Relaxed surfaces of HgMnTe3O12 (P21/c)

Miller indices refer to the conventional cell with roughly a = 10.3 Å, b = 8.9 Å, c = 10.3 Å, beta = 85.2°. A slab's termination, or an adsorbate's site, needn't be the most stable one. Unless it was free, the lattice is the bulk crystal's, which may come from another functional.

A (001) slab with H2O added as an adsorbate (2 H, 4 Hg, 4 Mn, 49 O and 12 Te atoms, net moment 12 μB), relaxed in r2SCAN+U with the first 21 atoms held:
71
Lattice="8.8515 0 0 0 10.3419 0 0 0 24.531" pbc="T T F"
Hg 6.324 9.372 6.63
O 6.245 1.062 7.209
O 3.567 0.573 7.315
O 1.852 3.506 7.341
O 4.528 8.263 7.263
O 8.04 8.289 7.294
O 0.117 0.555 7.402
O 4.628 3.134 7.402
O 7.954 3.197 7.368
O 3.532 5.724 7.365
O 0.218 5.751 7.367
O 6.304 6.143 7.396
O 1.807 8.709 7.411
Mn 4.794 1.536 8.37
Te 7.732 1.566 8.417
Te 0.39 4.146 8.435
Te 3.373 4.081 8.409
Mn 0.404 9.331 8.443
Te 3.251 9.4 8.419
Te 4.776 6.703 8.47
Te 7.83 6.756 8.477
O 6.254 2.114 9.443
O 4.662 10.265 9.409
O 0.194 2.531 9.524
O 3.534 2.463 9.497
O 1.894 4.697 9.538
O 4.608 5.111 9.547
O 7.98 5.138 9.543
O 6.271 7.435 9.505
O 3.533 7.75 9.484
O 0.179 7.772 9.5
O 1.804 10.026 9.51
O 7.857 10.249 9.464
Hg 2.292 1.692 11.003
Hg 6.584 9.699 11.028
O 0.979 1.123 12.517
O 7.083 1.376 12.533
O 8.725 3.626 12.548
O 5.381 3.681 12.493
O 2.625 4.009 12.472
O 0.908 6.27 12.489
O 4.288 6.326 12.489
O 6.996 6.713 12.522
O 8.699 8.863 12.519
O 4.285 1.117 12.572
O 5.386 8.957 12.579
O 2.651 9.284 12.561
Te 1.085 4.647 13.54
Te 4.125 4.702 13.522
Te 5.625 2.043 13.589
Mn 8.482 2.05 13.588
Te 8.508 7.257 13.612
Te 1.173 9.845 13.605
Te 5.517 7.335 13.654
Mn 4.068 9.893 13.651
O 8.763 0.497 14.621
O 7.082 2.7 14.614
O 2.599 5.253 14.619
O 2.626 0.106 14.727
O 0.914 3.072 14.715
O 4.316 3.126 14.668
O 8.7 5.64 14.673
O 5.344 5.68 14.67
O 7.048 7.881 14.73
O 0.951 8.215 14.671
O 4.258 8.299 14.653
O 5.289 0.55 14.762
Hg 2.415 2.178 15.802
H 4.613 0.952 16.134
O 4.012 1.236 16.92
H 3.691 0.407 17.301

A (001) slab with H2O added as an adsorbate (2 H, 4 Hg, 4 Mn, 49 O and 12 Te atoms, net moment 12 μB), relaxed in r2SCAN+U with the first 21 atoms held:
71
Lattice="8.8515 0 0 0 10.3419 0 0 0 24.531" pbc="T T F"
Hg 6.324 9.372 6.63
O 6.245 1.062 7.209
O 3.567 0.573 7.315
O 1.852 3.506 7.341
O 4.528 8.263 7.263
O 8.04 8.289 7.294
O 0.117 0.555 7.402
O 4.628 3.134 7.402
O 7.954 3.197 7.368
O 3.532 5.724 7.365
O 0.218 5.751 7.367
O 6.304 6.143 7.396
O 1.807 8.709 7.411
Mn 4.794 1.536 8.37
Te 7.732 1.566 8.417
Te 0.39 4.146 8.435
Te 3.373 4.081 8.409
Mn 0.404 9.331 8.443
Te 3.251 9.4 8.419
Te 4.776 6.703 8.47
Te 7.83 6.756 8.477
O 6.254 2.117 9.442
O 4.664 10.263 9.409
O 0.194 2.531 9.525
O 3.529 2.462 9.497
O 1.894 4.698 9.538
O 4.609 5.111 9.547
O 7.98 5.137 9.543
O 6.271 7.434 9.506
O 3.532 7.75 9.484
O 0.18 7.772 9.5
O 1.804 10.028 9.51
O 7.855 10.25 9.464
Hg 2.286 1.691 11.005
Hg 6.579 9.695 11.027
O 0.958 1.108 12.511
O 7.058 1.354 12.536
O 5.36 3.662 12.513
O 2.603 3.983 12.5
O 0.892 6.242 12.504
O 4.263 6.296 12.5
O 6.979 6.678 12.53
O 8.679 8.837 12.51
O 2.631 9.265 12.544
O 4.263 1.105 12.568
O 8.697 3.609 12.569
O 5.368 8.932 12.562
Te 4.104 4.681 13.548
Te 5.603 2.021 13.597
Mn 8.461 2.026 13.593
Te 1.063 4.623 13.562
Te 8.49 7.235 13.617
Te 5.498 7.316 13.646
Te 1.153 9.826 13.589
Mn 4.047 9.87 13.633
O 8.743 0.468 14.613
O 7.061 2.668 14.625
O 2.578 5.23 14.643
O 4.235 8.282 14.64
O 2.608 0.088 14.706
O 0.891 3.042 14.731
O 4.302 3.104 14.691
O 8.681 5.625 14.69
O 5.325 5.668 14.682
O 7.027 7.873 14.723
O 0.936 8.199 14.663
O 5.263 0.521 14.756
Hg 2.39 2.139 15.814
H 4.585 0.9 16.13
O 3.982 1.167 16.92
H 3.649 0.322 17.254

A (001) slab with H2O added as an adsorbate (2 H, 4 Hg, 4 Mn, 49 O and 12 Te atoms, net moment 12 μB), relaxed in r2SCAN+U with the first 21 atoms held:
71
Lattice="8.8515 0 0 0 10.3419 0 0 0 24.531" pbc="T T F"
Hg 6.324 9.372 6.63
O 6.245 1.062 7.209
O 3.567 0.573 7.315
O 1.852 3.506 7.341
O 4.528 8.263 7.263
O 8.04 8.289 7.294
O 0.117 0.555 7.402
O 4.628 3.134 7.402
O 7.954 3.197 7.368
O 3.532 5.724 7.365
O 0.218 5.751 7.367
O 6.304 6.143 7.396
O 1.807 8.709 7.411
Mn 4.794 1.536 8.37
Te 7.732 1.566 8.417
Te 0.39 4.146 8.435
Te 3.373 4.081 8.409
Mn 0.404 9.331 8.443
Te 3.251 9.4 8.419
Te 4.776 6.703 8.47
Te 7.83 6.756 8.477
O 6.254 2.116 9.443
O 4.664 10.264 9.409
O 0.194 2.53 9.525
O 3.53 2.462 9.499
O 1.894 4.698 9.537
O 4.609 5.11 9.547
O 7.98 5.137 9.543
O 6.271 7.434 9.505
O 3.532 7.749 9.483
O 0.18 7.772 9.5
O 1.804 10.028 9.51
O 7.856 10.249 9.462
Hg 2.283 1.704 11.005
Hg 6.596 9.693 11.028
O 0.969 1.1 12.505
O 5.389 3.7 12.457
O 2.624 4.005 12.465
O 0.913 6.238 12.497
O 4.29 6.325 12.475
O 7.009 6.694 12.516
O 8.717 8.841 12.51
O 2.663 9.275 12.538
O 4.319 1.106 12.592
O 7.074 1.348 12.555
O 8.726 3.599 12.558
O 5.408 8.956 12.582
Te 4.119 4.705 13.51
Mn 8.494 2.029 13.6
Te 5.631 2.094 13.564
Te 1.086 4.616 13.557
Te 8.522 7.236 13.611
Te 5.53 7.323 13.639
Te 1.176 9.833 13.607
Mn 4.043 9.859 13.632
O 8.755 0.47 14.616
O 7.084 2.7 14.613
O 4.328 3.124 14.633
O 2.604 5.243 14.618
O 4.247 8.278 14.626
O 2.635 0.108 14.687
O 0.943 3.03 14.711
O 8.702 5.621 14.68
O 5.349 5.672 14.653
O 7.056 7.873 14.719
O 0.968 8.196 14.663
O 5.307 0.542 14.807
H 4.875 0.826 15.679
Hg 2.359 2.225 15.977
O 3.923 1.429 16.968
H 3.604 0.693 17.504

A (001) slab with NH3 added as an adsorbate (3 H, 4 Hg, 4 Mn, 1 N, 48 O and 12 Te atoms, net moment 12 μB), relaxed in r2SCAN+U with the first 21 atoms held:
72
Lattice="8.8515 0 0 0 10.3419 0 0 0 24.531" pbc="T T F"
Hg 6.324 9.372 6.63
O 6.245 1.062 7.209
O 3.567 0.573 7.315
O 1.852 3.506 7.341
O 4.528 8.263 7.263
O 8.04 8.289 7.294
O 0.117 0.555 7.402
O 4.628 3.134 7.402
O 7.954 3.197 7.368
O 3.532 5.724 7.365
O 0.218 5.751 7.367
O 6.304 6.143 7.396
O 1.807 8.709 7.411
Mn 4.794 1.536 8.37
Te 7.732 1.566 8.417
Te 0.39 4.146 8.435
Te 3.373 4.081 8.409
Mn 0.404 9.331 8.443
Te 3.251 9.4 8.419
Te 4.776 6.703 8.47
Te 7.83 6.756 8.477
O 6.255 2.115 9.444
O 4.663 10.264 9.41
O 0.196 2.529 9.524
O 3.532 2.463 9.501
O 1.894 4.699 9.536
O 4.608 5.111 9.547
O 7.98 5.137 9.543
O 6.271 7.435 9.505
O 3.532 7.75 9.484
O 0.179 7.772 9.501
O 1.804 10.028 9.511
O 7.858 10.249 9.464
Hg 2.288 1.697 11.007
Hg 6.6 9.698 11.033
O 0.977 1.099 12.515
O 5.404 3.701 12.457
O 2.638 4.009 12.463
O 0.923 6.241 12.502
O 4.305 6.337 12.48
O 7.019 6.705 12.525
O 8.728 8.846 12.526
O 4.322 1.112 12.596
O 7.087 1.35 12.563
O 8.74 3.6 12.558
O 5.42 8.966 12.595
O 2.674 9.278 12.557
Te 4.135 4.712 13.504
Mn 8.507 2.034 13.608
Te 5.641 2.092 13.57
Te 1.1 4.616 13.559
Te 8.533 7.237 13.619
Te 1.187 9.837 13.622
Mn 4.056 9.871 13.649
Te 5.541 7.334 13.651
O 8.766 0.476 14.63
O 7.095 2.705 14.621
O 4.347 3.142 14.636
O 2.618 5.249 14.615
O 4.264 8.287 14.644
O 2.643 0.114 14.706
O 0.959 3.032 14.712
O 8.715 5.619 14.685
O 5.361 5.678 14.656
O 7.07 7.871 14.734
O 0.977 8.198 14.677
O 5.307 0.562 14.814
H 4.85 0.863 15.717
Hg 2.375 2.236 16.009
N 3.967 1.39 16.973
H 3.648 0.641 17.58
H 4.42 2.078 17.566

A (001) slab with NH3 added as an adsorbate (3 H, 4 Hg, 4 Mn, 1 N, 48 O and 12 Te atoms, net moment 12 μB), relaxed in r2SCAN+U with the first 21 atoms held:
72
Lattice="8.8515 0 0 0 10.3419 0 0 0 24.531" pbc="T T F"
Hg 6.324 9.372 6.63
O 6.245 1.062 7.209
O 3.567 0.573 7.315
O 1.852 3.506 7.341
O 4.528 8.263 7.263
O 8.04 8.289 7.294
O 0.117 0.555 7.402
O 4.628 3.134 7.402
O 7.954 3.197 7.368
O 3.532 5.724 7.365
O 0.218 5.751 7.367
O 6.304 6.143 7.396
O 1.807 8.709 7.411
Mn 4.794 1.536 8.37
Te 7.732 1.566 8.417
Te 0.39 4.146 8.435
Te 3.373 4.081 8.409
Mn 0.404 9.331 8.443
Te 3.251 9.4 8.419
Te 4.776 6.703 8.47
Te 7.83 6.756 8.477
O 6.254 2.117 9.442
O 4.663 10.263 9.409
O 0.194 2.531 9.525
O 3.53 2.462 9.496
O 1.894 4.699 9.537
O 4.609 5.111 9.547
O 7.98 5.137 9.543
O 6.271 7.434 9.506
O 3.532 7.749 9.483
O 0.179 7.772 9.501
O 1.804 10.028 9.51
O 7.856 10.249 9.464
Hg 2.287 1.684 11.003
Hg 6.579 9.691 11.026
O 0.956 1.112 12.512
O 7.064 1.364 12.521
O 5.361 3.661 12.499
O 2.603 3.992 12.487
O 0.896 6.259 12.506
O 4.268 6.296 12.499
O 6.985 6.685 12.535
O 8.678 8.851 12.527
O 4.261 1.102 12.552
O 8.698 3.62 12.561
O 5.365 8.928 12.559
O 2.625 9.265 12.552
Te 1.067 4.634 13.55
Te 4.109 4.677 13.538
Te 5.601 2.016 13.583
Mn 8.46 2.034 13.583
Te 8.492 7.248 13.624
Te 5.498 7.318 13.648
Te 1.161 9.839 13.603
Mn 4.05 9.877 13.635
O 8.746 0.485 14.621
O 7.055 2.671 14.617
O 2.582 5.227 14.638
O 4.239 8.284 14.645
O 2.617 0.116 14.709
O 5.283 0.511 14.726
O 0.889 3.049 14.717
O 4.302 3.102 14.678
O 8.69 5.631 14.69
O 5.326 5.666 14.681
O 7.025 7.87 14.734
O 0.933 8.211 14.68
Hg 2.327 2.192 15.871
H 4.499 0.942 16.265
N 3.867 1.298 17.021
H 3.545 0.511 17.573
H 4.378 1.946 17.608

A (001) slab (4 Hg, 4 Mn, 48 O and 12 Te atoms, net moment 12 μB), relaxed in r2SCAN+U with the first 21 atoms held:
68
Lattice="8.8515 0 0 0 10.3419 0 0 0 24.531" pbc="T T F"
Hg 6.324 9.372 6.63
O 6.245 1.062 7.209
O 3.567 0.573 7.315
O 1.852 3.506 7.341
O 4.528 8.263 7.263
O 8.04 8.289 7.294
O 0.117 0.555 7.402
O 4.628 3.134 7.402
O 7.954 3.197 7.368
O 3.532 5.724 7.365
O 0.218 5.751 7.367
O 6.304 6.143 7.396
O 1.807 8.709 7.411
Mn 4.794 1.536 8.37
Te 7.732 1.566 8.417
Te 0.39 4.146 8.435
Te 3.373 4.081 8.409
Mn 0.404 9.331 8.443
Te 3.251 9.4 8.419
Te 4.776 6.703 8.47
Te 7.83 6.756 8.477
O 6.253 2.116 9.442
O 4.662 10.264 9.411
O 0.196 2.53 9.524
O 3.528 2.461 9.493
O 1.894 4.699 9.538
O 4.61 5.111 9.546
O 7.979 5.137 9.543
O 6.271 7.436 9.504
O 0.18 7.772 9.5
O 3.532 7.75 9.484
O 1.804 10.028 9.512
O 7.857 10.251 9.465
Hg 2.282 1.68 11.003
Hg 6.564 9.7 11.025
O 7.043 1.351 12.518
O 5.315 3.626 12.544
O 8.666 3.61 12.528
O 2.575 3.942 12.523
O 0.869 6.245 12.487
O 4.239 6.266 12.481
O 6.955 6.68 12.491
O 5.32 8.917 12.535
O 8.651 8.851 12.505
O 0.991 1.13 12.563
O 4.186 1.113 12.618
O 2.594 9.261 12.587
Te 5.596 1.977 13.611
Mn 8.443 2.049 13.584
Te 1.017 4.625 13.55
Te 4.071 4.674 13.557
Te 8.458 7.235 13.594
Te 5.475 7.295 13.62
Te 1.116 9.814 13.612
Mn 4.053 9.842 13.659
O 8.734 0.486 14.626
O 7.04 2.669 14.618
O 2.544 5.235 14.631
O 4.219 8.242 14.626
O 5.28 0.461 14.714
O 0.805 3.093 14.734
O 8.631 5.631 14.662
O 5.315 5.652 14.664
O 6.995 7.872 14.688
O 0.892 8.186 14.663
O 4.317 3.113 14.764
O 2.604 10.317 14.819
Hg 2.514 2.006 15.399
